Relaxed structures from a DFT study of a free-standing (110) film of 7 cation layers cut from polar orthorhombic (Pca21) ZrO2; polar axis c, bare

They can include metastable forms, forms that only their symmetry keeps from distorting, and reference structures, such as a clean host or a free molecule. Many lattices were held, and may come from another functional. Learned potentials proposed many of the starting structures, and made any amorphous part.

A film (28 O and 14 Zr atoms), relaxed in r2SCAN+rVV10:
42
Lattice="5.0847 0 0 0 7.3097 0 0 0 25.9" pbc="T T F"
O 2.888 0.881 7.024
O 0.035 5.269 6.987
O 2.487 5.387 7.191
Zr 1.224 3.684 7.422
O 0.383 1.771 7.53
Zr 1.322 7.067 7.456
O 3.025 3.279 8.34
Zr 3.771 1.44 8.791
Zr 3.79 5.261 8.757
O 5.063 6.95 9.087
O 0.485 4.075 9.201
O 2.5 7.033 9.216
O 5.067 1.778 10.59
O 3.078 4.677 10.629
O 2.52 1.89 10.746
Zr 1.225 0.078 10.894
Zr 1.27 3.556 11.043
O 0.544 5.552 11.495
O 3.083 7.061 11.967
Zr 3.779 1.707 12.474
Zr 3.798 5.26 12.571
O 5.079 3.384 12.736
O 0.547 0.656 12.826
O 2.536 3.531 12.833
O 3.098 1.151 14.317
O 5.072 5.569 14.259
O 2.52 5.705 14.378
Zr 1.266 3.837 14.494
Zr 1.272 0.111 14.632
O 0.603 2.067 15.227
O 3.141 3.539 15.545
Zr 3.784 5.507 16.096
Zr 3.781 1.805 16.41
O 0.626 4.513 16.443
O 5.055 7.229 16.375
O 2.543 7.293 16.536
O 3.206 4.797 17.864
Zr 1.181 0.428 18
O 2.438 2.111 18.03
O 5.045 2.06 18.042
Zr 1.409 4.064 18.16
O 0.973 5.945 18.913
